Relaxed surfaces of Ba5NbSc2O9Br2 (P4mm)

Miller indices refer to the conventional cell with roughly a = 4.2 Å, c = 19.8 Å. A slab's termination, or an adsorbate's site, needn't be the most stable one. Unless it was free, the lattice is the bulk crystal's, which may come from another functional.

A (001) slab (5 Ba, 2 Br, 1 Nb, 9 O and 2 Sc atoms, net moment 0.8 μB), relaxed in r2SCAN with the first 9 atoms held:
19
Lattice="4.1744 0 0 0 4.1744 0 0 0 33.0943" pbc="T T F"
Ba 0 0 13.064
O 2.087 2.087 13.282
O 0 0 15.746
Ba 2.087 2.087 15.912
Nb 0 0 17.777
O 2.087 0 17.808
O 0 2.087 17.808
O 0 0 19.845
Ba 2.087 2.087 19.91
Br 2.087 2.087 7.857
Ba 0 0 9.269
O 2.087 0 11.001
O 0 2.087 11.001
Sc 2.087 2.087 11.315
Sc 0 0 21.827
O 2.087 0 22.102
O 0 2.087 22.102
Ba 2.087 2.087 23.81
Br 0 0 25.212

A (101) slab (15 Ba, 6 Br, 3 Nb, 27 O and 6 Sc atoms, net moment 1.6 μB), relaxed in r2SCAN with the first 21 atoms held:
57
Lattice="4.1744 0 0 0 20.2554 0 0 0 27.6638" pbc="T T F"
Ba 2.087 0.067 11.594
O 0 1.922 11.985
Ba 0 13.385 12.266
Ba 2.087 3.979 12.418
O 2.087 15.089 12.625
O 0 6.128 12.871
Ba 0 17.105 13.05
Ba 2.087 7.801 13.223
O 0 19.729 13.602
Nb 0 1.462 14.021
O 2.087 1.492 14.027
Br 2.087 11.622 14.028
O 0 3.485 14.447
O 0 14.659 14.667
Sc 2.087 14.963 14.731
Sc 0 5.421 14.855
O 2.087 5.698 14.913
O 2.087 16.889 15.137
Br 0 8.72 15.549
Ba 2.087 19.462 15.679
O 0 1.062 16.07
Ba 0 14.643 7.997
O 0 2.914 8.164
Ba 2.087 4.532 8.462
O 2.087 16.084 8.538
O 0 6.761 8.733
Ba 2.087 8.255 8.832
Ba 0 18.033 9.111
Br 2.087 12.688 9.638
O 0 0.28 9.775
Nb 0 2.198 9.868
O 2.087 2.312 10.004
O 0 4.23 10.485
O 0 15.573 10.506
Sc 2.087 15.814 10.618
Sc 0 6.198 10.746
O 2.087 6.473 10.75
O 2.087 17.772 10.963
Br 0 9.444 11.105
Ba 2.087 3.234 16.574
Ba 0 12.458 16.606
O 2.087 14.216 16.68
O 0 5.262 16.961
Ba 0 16.271 17.107
Ba 2.087 7.04 17.567
O 0 18.998 17.765
O 2.087 0.636 18.074
Nb 0 0.761 18.062
O 0 2.6 18.455
Br 2.087 11.269 18.722
O 0 14.129 18.681
Sc 2.087 14.305 18.71
O 2.087 4.68 18.797
O 2.087 16.301 18.778
Sc 0 4.626 18.878
Ba 2.087 18.594 19.55
Br 0 7.082 20.039

A (110) slab (20 Ba, 8 Br, 4 Nb, 36 O and 8 Sc atoms, net moment 3.9 μB), relaxed in r2SCAN:
76
Lattice="5.9035 0 0 0 19.8206 0 0 0 27.6071" pbc="T T F"
O 1.362 3.272 8.273
O 4.614 7.426 8.284
O 1.705 16.518 8.311
Br 5.789 13.373 8.933
Br 2.863 10.56 8.996
Ba 5.802 9.36 9.114
Ba 2.825 14.502 9.118
Ba 5.83 5.36 9.33
O 3.095 1.318 9.548
Ba 5.811 1.345 9.48
Nb 2.746 3.243 9.456
Sc 3.138 7.253 9.517
Sc 0.177 16.639 9.52
Ba 2.957 18.411 9.475
O 3.006 5.264 9.585
O 5.868 18.58 9.737
O 1.335 7.687 10.578
O 4.268 16.165 10.595
O 4.583 3.312 10.92
O 1.648 3.286 11.087
O 4.306 7.662 11.05
O 1.342 16.185 11.054
Br 5.867 10.738 12.192
Br 2.897 13.137 12.204
O 0.046 5.417 12.332
Sc 0.043 7.386 12.306
Ba 2.92 9.437 12.29
Ba 5.849 14.394 12.273
Sc 2.972 16.474 12.313
O 2.961 18.454 12.29
O 0.009 1.2 12.359
Ba 2.987 1.35 12.399
Nb 0.009 3.293 12.355
Ba 2.984 5.417 12.402
Ba 0.017 18.328 12.41
O 1.581 7.707 13.685
O 4.519 16.165 13.687
O 1.428 3.33 13.844
O 4.38 3.33 13.763
O 4.533 7.707 13.923
O 1.567 16.165 13.92
O 2.961 1.2 15.248
Ba 0.036 1.35 15.208
Ba 0.033 5.417 15.205
Ba 2.968 18.328 15.197
Nb 2.961 3.293 15.252
O 2.998 5.417 15.275
Sc 2.994 7.386 15.301
Ba 5.872 9.437 15.317
Ba 2.897 14.394 15.334
Sc 0.02 16.474 15.294
O 0.01 18.454 15.317
Br 2.915 10.738 15.415
Br 5.849 13.137 15.403
O 4.6 3.286 16.52
O 1.354 7.662 16.557
O 4.294 16.185 16.553
O 1.631 3.312 16.687
O 4.287 7.687 17.029
O 1.317 16.165 17.012
O 2.917 18.58 17.871
O 0.054 5.264 18.022
O 0.143 1.318 18.059
Ba 2.859 1.345 18.127
Sc 0.186 7.253 18.09
Sc 3.129 16.639 18.087
Ba 0.005 18.411 18.132
Nb 5.697 3.243 18.151
Ba 2.878 5.36 18.277
Ba 2.85 9.36 18.493
Ba 5.777 14.502 18.489
Br 5.815 10.56 18.611
Br 2.837 13.373 18.674
O 4.313 3.272 19.334
O 1.662 7.426 19.323
O 4.657 16.518 19.296

A (100) slab (15 Ba, 6 Br, 3 Nb, 27 O and 6 Sc atoms, net moment 1.5 μB), relaxed in r2SCAN with the first 19 atoms held:
57
Lattice="4.1744 0 0 0 19.8206 0 0 0 26.2361" pbc="T T F"
Ba 2.087 1.387 12.074
O 0 3.283 12.074
Ba 2.087 5.385 12.074
O 0 7.581 12.074
Ba 2.087 9.291 12.074
Br 2.087 13.196 12.074
O 0 16.299 12.074
Sc 2.087 16.61 12.074
O 2.087 18.578 12.074
O 0 1.221 14.162
Nb 0 3.252 14.162
O 2.087 3.283 14.162
O 0 5.32 14.162
Sc 0 7.299 14.162
O 2.087 7.581 14.162
Br 0 10.669 14.162
Ba 0 14.557 14.162
O 2.087 16.299 14.162
Ba 0 18.359 14.162
Br 2.087 13.763 7.367
Ba 2.087 8.978 7.688
O 0 7.499 7.895
Ba 2.087 1.327 8.039
O 0 3.352 8.026
O 0 16.581 8.007
Sc 2.087 16.785 8.031
Ba 2.087 5.282 8.078
O 2.087 18.748 8.35
Br 0 10.526 9.718
Ba 0 14.543 9.722
O 2.087 7.579 9.912
O 0 1.268 9.976
Nb 0 3.26 9.99
O 2.087 3.3 10.007
O 0 5.345 10.03
Sc 0 7.329 9.968
O 2.087 16.271 9.993
Ba 0 18.363 10.023
Ba 2.087 1.369 16.186
O 0 3.291 16.17
Ba 2.087 5.421 16.292
O 0 7.526 16.282
O 0 16.315 16.323
Sc 2.087 16.591 16.284
O 2.087 18.576 16.347
Ba 2.087 9.314 16.47
Br 2.087 13.297 16.541
O 0 1.251 18.062
Nb 0 3.212 18.1
O 2.087 3.203 18.151
O 0 5.153 18.24
O 2.087 7.331 18.228
Ba 0 18.497 18.227
Sc 0 7.2 18.277
O 2.087 16.36 18.345
Ba 0 14.875 18.554
Br 0 10.027 18.872

A (102) slab (15 Ba, 6 Br, 3 Nb, 27 O and 6 Sc atoms, net moment 2.3 μB), relaxed in r2SCAN with the first 19 atoms held:
57
Lattice="4.1744 0 0 0 21.5072 0 0 0 26.6071" pbc="T T F"
Ba 2.087 2.532 11.747
Br 0 8.212 11.875
O 0 14.211 12.137
O 0 19.391 12.054
Sc 2.087 14.498 12.258
O 0 4.556 12.6
Nb 0 21.264 12.843
O 2.087 21.292 12.855
O 2.087 16.311 13.021
Ba 2.087 6.131 13.263
Ba 0 11.795 13.384
O 0 1.662 13.645
Ba 2.087 18.735 14.042
O 2.087 13.401 14.06
Sc 0 3.485 14.413
O 2.087 3.746 14.523
Br 2.087 9.73 14.779
O 0 20.482 14.778
Ba 0 15.299 14.86
Br 0 10.146 7.893
Ba 2.087 4.181 8.202
O 0 15.737 8.302
O 0 21.105 8.531
Sc 2.087 16.114 8.593
O 0 6.14 8.746
Nb 0 1.32 9.102
O 2.087 1.528 9.119
Ba 2.087 7.887 9.152
Ba 0 13.349 9.42
O 2.087 17.697 9.643
O 0 3.353 9.815
Ba 2.087 20.21 9.995
O 2.087 14.816 10.129
Sc 0 5.221 10.567
O 2.087 5.426 10.667
Br 2.087 11.371 10.951
O 0 0.728 11.075
Ba 0 16.924 11.08
Ba 2.087 0.813 15.547
Br 0 6.513 15.754
O 0 17.864 15.765
O 0 12.558 16.013
Sc 2.087 12.82 16.096
O 0 3.009 16.556
O 2.087 19.642 16.641
Nb 0 19.625 16.746
O 2.087 14.659 16.897
O 0 0.076 17.243
Ba 2.087 4.508 17.225
Ba 0 9.907 17.377
O 2.087 11.787 17.914
Ba 2.087 17.216 17.992
Sc 0 1.789 18.13
O 2.087 2.173 18.423
O 0 18.698 18.35
Ba 0 13.371 18.553
Br 2.087 7.798 18.766
